Relaxed structures from a DFT study of the etch step *IrF5 + *F → IrF6(g) (the Ir is an adatom, and takes F from the terrace) on Ir(111) with 3.9 F per nm² on its terrace

They can include metastable forms and reference structures, such as a clean host or a free molecule. Learned potentials proposed many of the starting structures, and made any amorphous part.

A slab (F9Ir65), relaxed in r2SCAN+rVV10 with the first 32 atoms held:
74
Lattice="10.8437 0 0 -5.4218 9.3909 0 0 0 22.5" pbc="T T F"
Ir 0 1.565 6
Ir 2.711 1.565 6
Ir 5.422 1.565 6
Ir 8.133 1.565 6
Ir -1.355 3.913 6
Ir 1.355 3.913 6
Ir 4.066 3.913 6
Ir 6.777 3.913 6
Ir -2.711 6.261 6
Ir 0 6.261 6
Ir 2.711 6.261 6
Ir 5.422 6.261 6
Ir -4.066 8.608 6
Ir -1.355 8.608 6
Ir 1.355 8.608 6
Ir 4.066 8.608 6
Ir 1.355 0.783 8.213
Ir 4.066 0.783 8.213
Ir 6.777 0.783 8.213
Ir 9.488 0.783 8.213
Ir 0 3.13 8.213
Ir 2.711 3.13 8.213
Ir 5.422 3.13 8.213
Ir 8.133 3.13 8.213
Ir -1.356 5.478 8.213
Ir 1.355 5.478 8.213
Ir 4.066 5.478 8.213
Ir 6.777 5.478 8.213
Ir -2.711 7.826 8.213
Ir 0 7.826 8.213
Ir 2.711 7.826 8.213
Ir 5.422 7.826 8.213
Ir 5.423 0.013 10.429
Ir 10.837 0.001 10.36
Ir 1.358 2.358 10.363
Ir 4.072 2.363 10.427
Ir 6.752 2.353 10.399
Ir 9.474 2.355 10.367
Ir -2.718 4.711 10.399
Ir -0.003 4.707 10.399
Ir 2.686 4.718 10.438
Ir -4.053 7.032 10.388
Ir -1.349 7.032 10.429
Ir 4.062 7.046 10.375
Ir 1.35 7.061 10.449
Ir -2.739 9.383 10.41
Ir 2.698 9.382 10.415
Ir 5.395 4.722 10.452
Ir -0.006 1.585 12.538
Ir 2.678 1.55 12.544
Ir -1.37 3.877 12.549
Ir 4.051 8.657 12.522
Ir 5.417 1.583 12.602
Ir 8.157 1.595 12.553
Ir 1.326 3.875 12.587
Ir 4.08 3.905 12.617
Ir 6.792 3.91 12.555
Ir -2.696 6.252 12.596
Ir -0.019 6.259 12.608
Ir 2.743 6.286 12.641
Ir 5.453 6.258 12.56
Ir -4.056 8.633 12.577
Ir -1.387 8.63 12.551
Ir 1.345 8.643 12.602
F 5.718 7.684 14.209
F 5.393 1.645 14.523
F -2.69 6.278 14.522
F 1.337 8.651 14.515
F 3.696 3.999 14.714
F 0.238 6.042 14.696
F 3.09 6.648 14.702
Ir 1.96 5.008 14.791
F 0.895 3.39 14.998
F 1.993 5.058 16.678

A slab (F9Ir65), relaxed in r2SCAN+rVV10 with the first 32 atoms held:
74
Lattice="10.8437 0 0 -5.4218 9.3909 0 0 0 22.5" pbc="T T F"
Ir 0 1.565 6
Ir 2.711 1.565 6
Ir 5.422 1.565 6
Ir 8.133 1.565 6
Ir -1.355 3.913 6
Ir 1.355 3.913 6
Ir 4.066 3.913 6
Ir 6.777 3.913 6
Ir -2.711 6.261 6
Ir 0 6.261 6
Ir 2.711 6.261 6
Ir 5.422 6.261 6
Ir -4.066 8.608 6
Ir -1.355 8.608 6
Ir 1.355 8.608 6
Ir 4.066 8.608 6
Ir 1.355 0.783 8.213
Ir 4.066 0.783 8.213
Ir 6.777 0.783 8.213
Ir 9.488 0.783 8.213
Ir 0 3.13 8.213
Ir 2.711 3.13 8.213
Ir 5.422 3.13 8.213
Ir 8.133 3.13 8.213
Ir -1.356 5.478 8.213
Ir 1.355 5.478 8.213
Ir 4.066 5.478 8.213
Ir 6.777 5.478 8.213
Ir -2.711 7.826 8.213
Ir 0 7.826 8.213
Ir 2.711 7.826 8.213
Ir 5.422 7.826 8.213
Ir 2.723 0.011 10.427
Ir 5.411 0.001 10.402
Ir 8.127 0.014 10.394
Ir 1.355 2.345 10.388
Ir 9.471 2.339 10.397
Ir 4.065 2.353 10.414
Ir 6.785 2.358 10.429
Ir -0.001 4.697 10.365
Ir 2.728 4.672 10.437
Ir 5.433 4.7 10.446
Ir 8.123 4.694 10.392
Ir 1.379 7.035 10.397
Ir 4.066 7.018 10.428
Ir 6.76 7.041 10.4
Ir -1.359 7.059 10.394
Ir 5.42 9.388 10.372
Ir -0.007 1.548 12.544
Ir 5.434 1.538 12.55
Ir -1.314 3.931 12.537
Ir -2.68 6.27 12.542
Ir -0.004 6.259 12.542
Ir -4.078 8.621 12.548
Ir 1.358 8.597 12.547
Ir 2.69 1.543 12.609
Ir 8.147 1.545 12.604
Ir 1.309 3.899 12.568
Ir 6.82 3.917 12.584
Ir 2.687 6.292 12.614
Ir 5.44 6.3 12.599
Ir -1.347 8.599 12.611
Ir 4.076 8.624 12.551
Ir 4.087 3.894 12.665
F 8.153 1.491 14.526
F 7.028 4.01 14.484
F 5.443 6.367 14.515
F -1.363 8.623 14.541
F 2.557 1.917 14.712
F 4.511 3.784 14.721
F 2.595 5.931 14.716
Ir 2.536 3.927 14.794
F 0.607 4.063 15.024
F 2.579 3.858 16.678

A slab (F9Ir65), relaxed in r2SCAN+rVV10 with the first 32 atoms held:
74
Lattice="10.8437 0 0 -5.4218 9.3909 0 0 0 22.5" pbc="T T F"
Ir 0 1.565 6
Ir 2.711 1.565 6
Ir 5.422 1.565 6
Ir 8.133 1.565 6
Ir -1.355 3.913 6
Ir 1.355 3.913 6
Ir 4.066 3.913 6
Ir 6.777 3.913 6
Ir -2.711 6.261 6
Ir 0 6.261 6
Ir 2.711 6.261 6
Ir 5.422 6.261 6
Ir -4.066 8.608 6
Ir -1.355 8.608 6
Ir 1.355 8.608 6
Ir 4.066 8.608 6
Ir 1.355 0.783 8.213
Ir 4.066 0.783 8.213
Ir 6.777 0.783 8.213
Ir 9.488 0.783 8.213
Ir 0 3.13 8.213
Ir 2.711 3.13 8.213
Ir 5.422 3.13 8.213
Ir 8.133 3.13 8.213
Ir -1.356 5.478 8.213
Ir 1.355 5.478 8.213
Ir 4.066 5.478 8.213
Ir 6.777 5.478 8.213
Ir -2.711 7.826 8.213
Ir 0 7.826 8.213
Ir 2.711 7.826 8.213
Ir 5.422 7.826 8.213
Ir 0.001 0.002 10.36
Ir 5.405 0.005 10.398
Ir 8.121 0.019 10.39
Ir 9.467 2.345 10.397
Ir 1.354 2.356 10.365
Ir 4.062 2.381 10.406
Ir 6.782 2.361 10.429
Ir -0.01 4.697 10.401
Ir 8.111 4.692 10.402
Ir -1.351 7.048 10.424
Ir 1.354 7.046 10.401
Ir 4.077 7.032 10.401
Ir 6.761 7.032 10.396
Ir -2.697 9.385 10.388
Ir 2.685 4.721 10.462
Ir 5.416 4.699 10.463
Ir 2.702 1.548 12.54
Ir 0.01 1.55 12.534
Ir -1.356 3.911 12.544
Ir -2.702 6.268 12.547
Ir -4.073 8.636 12.54
Ir 1.352 8.637 12.537
Ir 4.085 8.635 12.53
Ir 5.398 1.552 12.55
Ir 8.147 1.553 12.605
Ir 1.318 3.856 12.619
Ir 4.062 3.876 12.619
Ir 6.79 3.91 12.61
Ir -0.021 6.26 12.604
Ir 2.718 6.323 12.625
Ir 5.447 6.298 12.594
Ir -1.364 8.614 12.607
F 8.166 1.475 14.528
F 6.799 3.915 14.52
F 5.494 6.345 14.508
F -1.365 8.576 14.539
F 3.747 4.087 14.703
F 0.259 6.074 14.712
F 2.861 6.864 14.734
F 1.113 3.329 14.837
Ir 2.002 5.082 14.787
F 1.98 5.118 16.675

A slab (F3Ir64), relaxed in r2SCAN+rVV10 with the first 32 atoms held:
67
Lattice="10.8437 0 0 -5.4218 9.3909 0 0 0 22.5" pbc="T T F"
Ir 0 1.565 6
Ir 2.711 1.565 6
Ir 5.422 1.565 6
Ir 8.133 1.565 6
Ir -1.355 3.913 6
Ir 1.355 3.913 6
Ir 4.066 3.913 6
Ir 6.777 3.913 6
Ir -2.711 6.261 6
Ir 0 6.261 6
Ir 2.711 6.261 6
Ir 5.422 6.261 6
Ir -4.066 8.608 6
Ir -1.355 8.608 6
Ir 1.355 8.608 6
Ir 4.066 8.608 6
Ir 1.355 0.783 8.213
Ir 4.066 0.783 8.213
Ir 6.777 0.783 8.213
Ir 9.488 0.783 8.213
Ir 0 3.13 8.213
Ir 2.711 3.13 8.213
Ir 5.422 3.13 8.213
Ir 8.133 3.13 8.213
Ir -1.356 5.478 8.213
Ir 1.355 5.478 8.213
Ir 4.066 5.478 8.213
Ir 6.777 5.478 8.213
Ir -2.711 7.826 8.213
Ir 0 7.826 8.213
Ir 2.711 7.826 8.213
Ir 5.422 7.826 8.213
Ir -0.002 0.004 10.383
Ir 8.124 0.021 10.41
Ir 1.349 2.348 10.378
Ir 4.067 2.349 10.386
Ir 9.468 2.341 10.416
Ir 6.789 2.355 10.445
Ir -0.012 4.695 10.38
Ir 2.71 4.698 10.377
Ir 5.434 4.686 10.413
Ir 8.116 4.69 10.416
Ir -4.068 7.045 10.388
Ir 1.353 7.049 10.381
Ir 4.062 7.044 10.378
Ir -1.358 7.058 10.412
Ir -2.699 9.384 10.414
Ir -0.012 9.389 10.415
Ir 8.146 1.547 12.617
Ir 0.026 1.563 12.559
Ir 2.699 1.587 12.561
Ir 5.39 1.569 12.556
Ir -1.32 3.933 12.558
Ir 1.357 3.915 12.563
Ir 4.039 3.915 12.558
Ir 6.768 3.932 12.618
Ir 0.02 6.244 12.559
Ir -2.717 6.269 12.557
Ir 2.713 6.258 12.562
Ir 5.408 6.281 12.559
Ir -4.088 8.606 12.561
Ir -1.356 8.608 12.626
Ir 1.364 8.58 12.555
Ir 4.079 8.591 12.558
F 8.158 1.504 14.545
F 6.752 3.977 14.547
F -1.34 8.607 14.565

A slab (F9Ir65), relaxed in r2SCAN+rVV10 with the first 32 atoms held:
74
Lattice="10.8437 0 0 -5.4218 9.3909 0 0 0 22.5" pbc="T T F"
Ir 0 1.565 6
Ir 2.711 1.565 6
Ir 5.422 1.565 6
Ir 8.133 1.565 6
Ir -1.355 3.913 6
Ir 1.355 3.913 6
Ir 4.066 3.913 6
Ir 6.777 3.913 6
Ir -2.711 6.261 6
Ir 0 6.261 6
Ir 2.711 6.261 6
Ir 5.422 6.261 6
Ir -4.066 8.608 6
Ir -1.355 8.608 6
Ir 1.355 8.608 6
Ir 4.066 8.608 6
Ir 1.355 0.783 8.213
Ir 4.066 0.783 8.213
Ir 6.777 0.783 8.213
Ir 9.488 0.783 8.213
Ir 0 3.13 8.213
Ir 2.711 3.13 8.213
Ir 5.422 3.13 8.213
Ir 8.133 3.13 8.213
Ir -1.356 5.478 8.213
Ir 1.355 5.478 8.213
Ir 4.066 5.478 8.213
Ir 6.777 5.478 8.213
Ir -2.711 7.826 8.213
Ir 0 7.826 8.213
Ir 2.711 7.826 8.213
Ir 5.422 7.826 8.213
Ir -0.004 0.005 10.37
Ir 2.718 0.012 10.429
Ir 1.37 2.342 10.404
Ir 4.064 2.33 10.44
Ir 6.754 2.341 10.411
Ir -1.362 2.366 10.399
Ir -2.7 4.688 10.402
Ir -0.017 4.699 10.421
Ir 2.705 4.696 10.373
Ir 5.42 4.695 10.375
Ir -4.063 7.044 10.373
Ir 1.343 7.049 10.417
Ir 4.061 7.046 10.372
Ir -1.351 7.056 10.426
Ir 2.698 9.387 10.394
Ir 5.417 0.01 10.457
Ir -0.011 1.543 12.548
Ir 8.155 1.558 12.546
Ir 1.379 3.923 12.546
Ir 2.679 1.578 12.606
Ir 5.44 1.597 12.606
Ir -1.364 3.898 12.602
Ir 6.763 3.942 12.55
Ir 4.067 3.959 12.555
Ir 2.742 6.249 12.551
Ir -2.757 6.263 12.551
Ir 0.009 6.25 12.595
Ir 5.417 6.265 12.562
Ir -4.105 8.587 12.553
Ir -1.38 8.59 12.604
Ir 1.394 8.603 12.6
Ir 4.085 8.603 12.553
F 2.626 1.597 14.523
F 5.472 1.614 14.519
F -1.374 3.866 14.529
F 0.028 6.224 14.677
F -1.405 8.595 14.673
F 1.453 8.609 14.683
Ir 0.023 7.835 15.847
F -1.321 7.052 16.873
F 1.377 7.063 16.872
F 0.023 9.363 16.898

A slab (F9Ir65, net moment 1.5 μB), relaxed in r2SCAN+rVV10 with the first 32 atoms held:
74
Lattice="10.8437 0 0 -5.4218 9.3909 0 0 0 22.5" pbc="T T F"
Ir 0 1.565 6
Ir 2.711 1.565 6
Ir 5.422 1.565 6
Ir 8.133 1.565 6
Ir -1.355 3.913 6
Ir 1.355 3.913 6
Ir 4.066 3.913 6
Ir 6.777 3.913 6
Ir -2.711 6.261 6
Ir 0 6.261 6
Ir 2.711 6.261 6
Ir 5.422 6.261 6
Ir -4.066 8.608 6
Ir -1.355 8.608 6
Ir 1.355 8.608 6
Ir 4.066 8.608 6
Ir 1.355 0.783 8.213
Ir 4.066 0.783 8.213
Ir 6.777 0.783 8.213
Ir 9.488 0.783 8.213
Ir 0 3.13 8.213
Ir 2.711 3.13 8.213
Ir 5.422 3.13 8.213
Ir 8.133 3.13 8.213
Ir -1.356 5.478 8.213
Ir 1.355 5.478 8.213
Ir 4.066 5.478 8.213
Ir 6.777 5.478 8.213
Ir -2.711 7.826 8.213
Ir 0 7.826 8.213
Ir 2.711 7.826 8.213
Ir 5.422 7.826 8.213
Ir 2.716 0.013 10.429
Ir 10.84 0.005 10.37
Ir 1.37 2.343 10.404
Ir 4.064 2.33 10.44
Ir 6.755 2.341 10.411
Ir -1.362 2.367 10.399
Ir -2.7 4.688 10.402
Ir -0.018 4.699 10.421
Ir 2.705 4.695 10.372
Ir 5.42 4.694 10.374
Ir -4.064 7.044 10.372
Ir 1.344 7.048 10.414
Ir 4.061 7.045 10.372
Ir -1.352 7.055 10.423
Ir 2.698 9.387 10.394
Ir 5.417 0.01 10.456
Ir -0.012 1.544 12.548
Ir 8.155 1.559 12.546
Ir 1.379 3.924 12.545
Ir -2.756 6.263 12.55
Ir 2.679 1.578 12.606
Ir 5.441 1.594 12.606
Ir -1.364 3.899 12.604
Ir 6.763 3.942 12.55
Ir 4.067 3.959 12.555
Ir 2.74 6.249 12.551
Ir 0.009 6.251 12.593
Ir 5.417 6.265 12.562
Ir -4.105 8.586 12.553
Ir -1.38 8.589 12.601
Ir 1.393 8.603 12.6
Ir 4.084 8.603 12.553
F 2.624 1.593 14.525
F 5.475 1.601 14.522
F -1.376 3.877 14.532
F 0.052 6.226 14.702
F -1.428 8.584 14.679
F 1.459 8.584 14.707
Ir 0.012 7.834 15.852
F -1.335 7.03 16.844
F 1.364 7.06 16.885
F 0.012 9.365 16.877

A slab (F9Ir65), relaxed in r2SCAN+rVV10 with the first 32 atoms held:
74
Lattice="10.8437 0 0 -5.4218 9.3909 0 0 0 22.5" pbc="T T F"
Ir 0 1.565 6
Ir 2.711 1.565 6
Ir 5.422 1.565 6
Ir 8.133 1.565 6
Ir -1.355 3.913 6
Ir 1.355 3.913 6
Ir 4.066 3.913 6
Ir 6.777 3.913 6
Ir -2.711 6.261 6
Ir 0 6.261 6
Ir 2.711 6.261 6
Ir 5.422 6.261 6
Ir -4.066 8.608 6
Ir -1.355 8.608 6
Ir 1.355 8.608 6
Ir 4.066 8.608 6
Ir 1.355 0.783 8.213
Ir 4.066 0.783 8.213
Ir 6.777 0.783 8.213
Ir 9.488 0.783 8.213
Ir 0 3.13 8.213
Ir 2.711 3.13 8.213
Ir 5.422 3.13 8.213
Ir 8.133 3.13 8.213
Ir -1.356 5.478 8.213
Ir 1.355 5.478 8.213
Ir 4.066 5.478 8.213
Ir 6.777 5.478 8.213
Ir -2.711 7.826 8.213
Ir 0 7.826 8.213
Ir 2.711 7.826 8.213
Ir 5.422 7.826 8.213
Ir -0.006 0.033 10.413
Ir 2.718 0.01 10.428
Ir 1.374 2.338 10.395
Ir 4.067 2.328 10.44
Ir 6.751 2.337 10.41
Ir 9.479 2.346 10.364
Ir -2.695 4.682 10.4
Ir -0.002 4.706 10.385
Ir 2.68 4.681 10.412
Ir 5.411 4.694 10.374
Ir 4.059 7.044 10.374
Ir -4.069 7.051 10.371
Ir -1.352 7.058 10.42
Ir 1.342 7.054 10.419
Ir 2.692 9.384 10.399
Ir 5.417 0.009 10.458
Ir 8.15 1.57 12.547
Ir -1.407 3.925 12.544
Ir -0.015 1.531 12.566
Ir 2.693 1.567 12.597
Ir 5.443 1.596 12.61
Ir 1.386 3.935 12.56
Ir 6.771 3.944 12.556
Ir 4.081 3.96 12.556
Ir -0.005 6.249 12.589
Ir -2.753 6.251 12.552
Ir 2.745 6.257 12.555
Ir 5.42 6.262 12.56
Ir -4.1 8.572 12.556
Ir -1.38 8.585 12.601
Ir 1.389 8.603 12.608
Ir 4.077 8.596 12.557
F 0.131 3.108 14.175
F 2.621 1.588 14.51
F 5.474 1.598 14.524
F -0.01 6.159 14.675
F -1.422 8.573 14.67
F 1.427 8.574 14.692
Ir -0.009 7.783 15.839
F -1.374 7 16.842
F 1.33 6.99 16.867
F -0.011 9.307 16.9

A slab (F9Ir65, net moment 1.4 μB), relaxed in r2SCAN+rVV10 with the first 32 atoms held:
74
Lattice="10.8437 0 0 -5.4218 9.3909 0 0 0 22.5" pbc="T T F"
Ir 0 1.565 6
Ir 2.711 1.565 6
Ir 5.422 1.565 6
Ir 8.133 1.565 6
Ir -1.355 3.913 6
Ir 1.355 3.913 6
Ir 4.066 3.913 6
Ir 6.777 3.913 6
Ir -2.711 6.261 6
Ir 0 6.261 6
Ir 2.711 6.261 6
Ir 5.422 6.261 6
Ir -4.066 8.608 6
Ir -1.355 8.608 6
Ir 1.355 8.608 6
Ir 4.066 8.608 6
Ir 1.355 0.783 8.213
Ir 4.066 0.783 8.213
Ir 6.777 0.783 8.213
Ir 9.488 0.783 8.213
Ir 0 3.13 8.213
Ir 2.711 3.13 8.213
Ir 5.422 3.13 8.213
Ir 8.133 3.13 8.213
Ir -1.356 5.478 8.213
Ir 1.355 5.478 8.213
Ir 4.066 5.478 8.213
Ir 6.777 5.478 8.213
Ir -2.711 7.826 8.213
Ir 0 7.826 8.213
Ir 2.711 7.826 8.213
Ir 5.422 7.826 8.213
Ir -0.007 0.034 10.412
Ir 2.718 0.01 10.428
Ir 1.374 2.338 10.395
Ir 4.066 2.328 10.44
Ir 6.751 2.337 10.41
Ir 9.479 2.347 10.365
Ir -2.697 4.683 10.398
Ir -0.002 4.705 10.386
Ir 2.68 4.681 10.413
Ir 5.41 4.694 10.374
Ir 4.059 7.045 10.374
Ir -4.07 7.052 10.371
Ir -1.353 7.058 10.419
Ir 1.344 7.053 10.417
Ir 2.693 9.385 10.399
Ir 5.417 0.009 10.457
Ir 8.149 1.571 12.547
Ir -1.409 3.928 12.543
Ir -0.015 1.533 12.566
Ir 2.694 1.567 12.598
Ir 5.442 1.594 12.61
Ir 1.385 3.934 12.561
Ir 6.77 3.944 12.556
Ir 4.081 3.959 12.556
Ir -0.005 6.25 12.589
Ir -2.753 6.251 12.552
Ir 2.743 6.257 12.554
Ir 5.42 6.262 12.56
Ir -4.1 8.572 12.554
Ir -1.38 8.585 12.6
Ir 1.389 8.602 12.605
Ir 4.077 8.597 12.557
F 0.154 3.093 14.178
F 2.622 1.587 14.511
F 5.471 1.583 14.527
F -0.008 6.17 14.704
F -1.437 8.554 14.685
F 1.441 8.564 14.705
Ir -0.007 7.791 15.848
F -1.37 6.996 16.845
F 1.339 6.993 16.859
F -0.015 9.314 16.887

A slab (F9Ir65), relaxed in r2SCAN+rVV10 with the first 32 atoms held:
74
Lattice="10.8437 0 0 -5.4218 9.3909 0 0 0 22.5" pbc="T T F"
Ir 0 1.565 6
Ir 2.711 1.565 6
Ir 5.422 1.565 6
Ir 8.133 1.565 6
Ir -1.355 3.913 6
Ir 1.355 3.913 6
Ir 4.066 3.913 6
Ir 6.777 3.913 6
Ir -2.711 6.261 6
Ir 0 6.261 6
Ir 2.711 6.261 6
Ir 5.422 6.261 6
Ir -4.066 8.608 6
Ir -1.355 8.608 6
Ir 1.355 8.608 6
Ir 4.066 8.608 6
Ir 1.355 0.783 8.213
Ir 4.066 0.783 8.213
Ir 6.777 0.783 8.213
Ir 9.488 0.783 8.213
Ir 0 3.13 8.213
Ir 2.711 3.13 8.213
Ir 5.422 3.13 8.213
Ir 8.133 3.13 8.213
Ir -1.356 5.478 8.213
Ir 1.355 5.478 8.213
Ir 4.066 5.478 8.213
Ir 6.777 5.478 8.213
Ir -2.711 7.826 8.213
Ir 0 7.826 8.213
Ir 2.711 7.826 8.213
Ir 5.422 7.826 8.213
Ir -1.348 2.345 10.392
Ir 1.352 2.336 10.415
Ir 4.049 2.343 10.397
Ir 6.775 2.344 10.368
Ir -2.713 4.72 10.403
Ir -0.006 4.7 10.376
Ir 2.709 4.697 10.373
Ir 5.417 4.706 10.375
Ir 1.349 7.047 10.379
Ir -4.056 7.051 10.433
Ir -1.375 7.054 10.44
Ir 4.067 7.064 10.404
Ir -0.02 9.381 10.405
Ir 2.722 9.383 10.402
Ir -2.711 9.387 10.455
Ir 5.418 9.386 10.45
Ir 5.45 1.59 12.549
Ir 8.106 1.59 12.547
Ir -1.349 3.912 12.547
Ir 1.358 8.603 12.549
Ir -0.018 1.598 12.597
Ir 2.724 1.602 12.597
Ir 1.356 3.945 12.552
Ir 4.071 3.929 12.555
Ir 6.76 3.891 12.554
Ir -2.715 6.224 12.606
Ir 0.035 6.241 12.557
Ir 2.697 6.242 12.556
Ir 5.397 6.22 12.551
Ir -4.078 8.601 12.603
Ir -1.318 8.615 12.606
Ir 4.034 8.596 12.605
F -2.738 6.182 14.523
F -1.285 8.641 14.52
F 4.008 8.596 14.529
F -0.043 1.645 14.681
F 2.73 1.652 14.68
F -4.078 8.586 14.659
Ir 1.346 0.805 15.845
F 0.016 0.04 16.892
F 2.676 0.046 16.894
F 1.347 2.361 16.874

A slab (F9Ir65, net moment 1.5 μB), relaxed in r2SCAN+rVV10 with the first 32 atoms held:
74
Lattice="10.8437 0 0 -5.4218 9.3909 0 0 0 22.5" pbc="T T F"
Ir 0 1.565 6
Ir 2.711 1.565 6
Ir 5.422 1.565 6
Ir 8.133 1.565 6
Ir -1.355 3.913 6
Ir 1.355 3.913 6
Ir 4.066 3.913 6
Ir 6.777 3.913 6
Ir -2.711 6.261 6
Ir 0 6.261 6
Ir 2.711 6.261 6
Ir 5.422 6.261 6
Ir -4.066 8.608 6
Ir -1.355 8.608 6
Ir 1.355 8.608 6
Ir 4.066 8.608 6
Ir 1.355 0.783 8.213
Ir 4.066 0.783 8.213
Ir 6.777 0.783 8.213
Ir 9.488 0.783 8.213
Ir 0 3.13 8.213
Ir 2.711 3.13 8.213
Ir 5.422 3.13 8.213
Ir 8.133 3.13 8.213
Ir -1.356 5.478 8.213
Ir 1.355 5.478 8.213
Ir 4.066 5.478 8.213
Ir 6.777 5.478 8.213
Ir -2.711 7.826 8.213
Ir 0 7.826 8.213
Ir 2.711 7.826 8.213
Ir 5.422 7.826 8.213
Ir -1.348 2.345 10.393
Ir 1.352 2.338 10.412
Ir 4.049 2.342 10.397
Ir 6.775 2.344 10.368
Ir -2.713 4.719 10.403
Ir -0.006 4.7 10.375
Ir 2.709 4.697 10.373
Ir 5.417 4.705 10.375
Ir 1.349 7.047 10.379
Ir -4.056 7.05 10.434
Ir -1.375 7.054 10.44
Ir 4.067 7.064 10.405
Ir -0.02 9.381 10.404
Ir 2.722 9.383 10.402
Ir 5.418 9.385 10.449
Ir -2.71 9.387 10.454
Ir 5.449 1.59 12.548
Ir 8.107 1.59 12.547
Ir -1.347 3.911 12.547
Ir 1.358 8.603 12.549
Ir -0.018 1.597 12.596
Ir 2.724 1.602 12.595
Ir 1.355 3.944 12.551
Ir 4.071 3.928 12.555
Ir 6.76 3.891 12.553
Ir -2.714 6.223 12.607
Ir 0.035 6.241 12.556
Ir 2.697 6.243 12.556
Ir 5.397 6.22 12.551
Ir -4.077 8.601 12.602
Ir -1.319 8.616 12.606
Ir 4.035 8.597 12.605
F -2.73 6.177 14.525
F -1.291 8.65 14.522
F 4.009 8.603 14.531
F -0.023 1.658 14.709
F 2.711 1.67 14.703
F -4.081 8.566 14.665
Ir 1.349 0.792 15.852
F 0.006 0.035 16.869
F 2.696 0.043 16.865
F 1.35 2.345 16.898
